Relaxed structures: Pt2In3 with Au on 2 of 8 Pt sites and Sn on 1 of 12 In sites

The cell and atoms relaxed within their starting symmetry. The learned potential PET-MAD chose the sites of any additives.

The crystal (Au2In11Pt6Sn), relaxed in r2SCAN:
20
Lattice="7.2676 0.0412 0.0047 -1.4015 7.1234 -0.0037 -2.928 -3.5854 8.0143" pbc="T T T"
In -1.305 7.076 0.023
Pt 0.74 2.377 1.327
In -1.384 4.088 1.324
Au 3.631 5.997 1.345
In 2.942 0.616 1.36
In 1.373 4.759 2.615
Pt 0.727 -0.607 2.673
In -1.454 1.275 2.668
Pt 3.663 3.008 2.719
In 1.477 1.741 3.989
In -2.781 5.311 4.013
Pt -0.755 0.601 5.334
Sn -2.849 2.296 5.327
Au 2.139 4.26 5.336
In 1.453 -1.154 5.354
Pt -0.737 -2.433 6.654
In -2.924 -0.538 6.741
Pt 2.211 1.231 6.672
In -0.053 2.976 6.659
In 0.063 -0.087 8
